Relaxed structures from a DFT study of CH2CCHCH adsorbed on Rh(111)

They can include metastable forms and reference structures, such as a clean host or a free molecule. Learned potentials proposed many of the starting structures, and made any amorphous part.

A slab (C4H4Rh64), relaxed in rev-vdW-DF2 with the first 32 atoms held:
72
Lattice="10.7803 0 0 -5.3901 9.336 0 0 0 22.5" pbc="T T F"
Rh 0 1.556 6
Rh 2.695 1.556 6
Rh 5.39 1.556 6
Rh 8.085 1.556 6
Rh -1.347 3.89 6
Rh 1.347 3.89 6
Rh 4.043 3.89 6
Rh 6.738 3.89 6
Rh -2.695 6.224 6
Rh 0 6.224 6
Rh 2.695 6.224 6
Rh 5.39 6.224 6
Rh -4.043 8.558 6
Rh -1.348 8.558 6
Rh 1.348 8.558 6
Rh 4.043 8.558 6
Rh 1.347 0.778 8.2
Rh 4.043 0.778 8.2
Rh 6.738 0.778 8.2
Rh 9.433 0.778 8.2
Rh 0 3.112 8.2
Rh 2.695 3.112 8.2
Rh 5.39 3.112 8.2
Rh 8.085 3.112 8.2
Rh -1.347 5.446 8.2
Rh 1.347 5.446 8.2
Rh 4.043 5.446 8.2
Rh 6.738 5.446 8.2
Rh -2.695 7.78 8.2
Rh 0 7.78 8.2
Rh 2.695 7.78 8.2
Rh 5.39 7.78 8.2
Rh -0.003 0.011 10.38
Rh 5.383 -0.001 10.37
Rh 8.083 0.001 10.366
Rh -1.343 2.334 10.37
Rh 1.345 2.332 10.368
Rh 4.026 2.344 10.37
Rh 6.727 2.333 10.374
Rh -0.001 4.666 10.365
Rh 2.69 4.672 10.374
Rh 5.371 4.662 10.372
Rh 8.076 4.659 10.368
Rh -1.351 6.997 10.362
Rh 1.349 6.997 10.373
Rh 4.029 6.999 10.374
Rh 6.721 6.999 10.361
Rh -2.706 9.332 10.355
Rh 5.379 1.547 12.541
Rh 8.104 1.559 12.533
Rh -1.382 3.901 12.526
Rh 6.707 3.884 12.541
Rh -2.715 6.215 12.525
Rh -0.033 6.248 12.519
Rh 5.392 6.22 12.52
Rh -4.044 8.517 12.519
Rh -1.356 8.541 12.535
Rh 1.344 8.572 12.53
Rh 4.036 8.576 12.531
Rh 2.725 1.484 12.595
Rh 1.28 3.95 12.565
Rh 2.701 6.274 12.636
Rh 0.03 1.56 12.673
Rh 4.022 3.852 12.651
C 1.54 1.893 14.157
C 2.705 4.174 14.169
C 1.68 3.266 14.608
C 2.795 5.554 14.625
H 1.253 1.136 14.907
H 3.762 5.877 15.032
H 1.942 5.926 15.215
H 1.037 3.604 15.437

A slab (C4H4Rh64), relaxed in rev-vdW-DF2 with the first 32 atoms held:
72
Lattice="10.7803 0 0 -5.3901 9.336 0 0 0 22.5" pbc="T T F"
Rh 0 1.556 6
Rh 2.695 1.556 6
Rh 5.39 1.556 6
Rh 8.085 1.556 6
Rh -1.347 3.89 6
Rh 1.347 3.89 6
Rh 4.043 3.89 6
Rh 6.738 3.89 6
Rh -2.695 6.224 6
Rh 0 6.224 6
Rh 2.695 6.224 6
Rh 5.39 6.224 6
Rh -4.043 8.558 6
Rh -1.348 8.558 6
Rh 1.348 8.558 6
Rh 4.043 8.558 6
Rh 1.347 0.778 8.2
Rh 4.043 0.778 8.2
Rh 6.738 0.778 8.2
Rh 9.433 0.778 8.2
Rh 0 3.112 8.2
Rh 2.695 3.112 8.2
Rh 5.39 3.112 8.2
Rh 8.085 3.112 8.2
Rh -1.347 5.446 8.2
Rh 1.347 5.446 8.2
Rh 4.043 5.446 8.2
Rh 6.738 5.446 8.2
Rh -2.695 7.78 8.2
Rh 0 7.78 8.2
Rh 2.695 7.78 8.2
Rh 5.39 7.78 8.2
Rh 10.767 -0.001 10.368
Rh 1.338 2.348 10.382
Rh 4.032 2.333 10.362
Rh 6.729 2.33 10.363
Rh 9.427 2.335 10.365
Rh -2.695 4.669 10.363
Rh 0.004 4.679 10.401
Rh 2.681 4.675 10.372
Rh 5.375 4.668 10.362
Rh -1.342 6.996 10.377
Rh 1.351 7.006 10.371
Rh 4.031 7.002 10.368
Rh 6.728 7.001 10.363
Rh -2.694 9.328 10.373
Rh 0.001 9.329 10.366
Rh 2.689 9.332 10.363
Rh -0.022 1.546 12.532
Rh 2.68 1.54 12.524
Rh 8.061 1.54 12.528
Rh 5.371 1.586 12.525
Rh -1.392 3.864 12.533
Rh 4.056 3.874 12.522
Rh 6.729 3.888 12.524
Rh -2.754 6.215 12.528
Rh 5.363 6.223 12.531
Rh 4.009 8.548 12.532
Rh -4.074 8.553 12.529
Rh 1.338 3.845 12.63
Rh -0.085 6.204 12.617
Rh 2.707 6.218 12.616
Rh -1.402 8.579 12.562
Rh 1.327 8.586 12.613
C 0.283 7.811 14.124
C 1.595 5.665 14.197
C 1.753 4.31 14.664
C 0.544 6.518 14.679
H -0.423 8.438 14.708
H 2.768 3.964 14.895
H 0.989 3.912 15.349
H -0.055 6.173 15.535

A slab (C4H4Rh64), relaxed in rev-vdW-DF2 with the first 32 atoms held:
72
Lattice="10.7803 0 0 -5.3901 9.336 0 0 0 22.5" pbc="T T F"
Rh 0 1.556 6
Rh 2.695 1.556 6
Rh 5.39 1.556 6
Rh 8.085 1.556 6
Rh -1.347 3.89 6
Rh 1.347 3.89 6
Rh 4.043 3.89 6
Rh 6.738 3.89 6
Rh -2.695 6.224 6
Rh 0 6.224 6
Rh 2.695 6.224 6
Rh 5.39 6.224 6
Rh -4.043 8.558 6
Rh -1.348 8.558 6
Rh 1.348 8.558 6
Rh 4.043 8.558 6
Rh 1.347 0.778 8.2
Rh 4.043 0.778 8.2
Rh 6.738 0.778 8.2
Rh 9.433 0.778 8.2
Rh 0 3.112 8.2
Rh 2.695 3.112 8.2
Rh 5.39 3.112 8.2
Rh 8.085 3.112 8.2
Rh -1.347 5.446 8.2
Rh 1.347 5.446 8.2
Rh 4.043 5.446 8.2
Rh 6.738 5.446 8.2
Rh -2.695 7.78 8.2
Rh 0 7.78 8.2
Rh 2.695 7.78 8.2
Rh 5.39 7.78 8.2
Rh -0.002 4.672 10.347
Rh 2.679 0.001 10.362
Rh -1.347 2.34 10.367
Rh 1.34 2.349 10.384
Rh 4.033 2.339 10.361
Rh 6.74 2.339 10.365
Rh -2.687 4.68 10.39
Rh 2.683 4.677 10.379
Rh 5.386 4.671 10.37
Rh -1.372 6.999 10.351
Rh 1.362 6.994 10.36
Rh 4.036 6.994 10.386
Rh 6.733 6.998 10.376
Rh -0.006 9.329 10.366
Rh 2.693 9.334 10.368
Rh 5.38 9.332 10.374
Rh -0.008 1.533 12.528
Rh 2.691 1.542 12.531
Rh 5.392 1.552 12.527
Rh 8.092 1.573 12.528
Rh 4.074 3.866 12.529
Rh 6.721 3.881 12.53
Rh 5.378 6.215 12.541
Rh -0.053 6.323 12.497
Rh -4.058 8.547 12.535
Rh 4.013 8.536 12.542
Rh -1.379 8.595 12.524
Rh 1.338 8.571 12.533
Rh 1.371 3.823 12.649
Rh -1.335 3.909 12.606
Rh -2.727 6.229 12.713
Rh 2.634 6.22 12.681
C -0.568 5.218 14.067
C 1.977 5.064 14.228
C 0.657 4.667 14.627
C -1.848 5.708 14.597
H 2.786 4.773 14.915
H -2.483 4.983 15.13
H -1.783 6.667 15.139
H 0.564 4.003 15.501
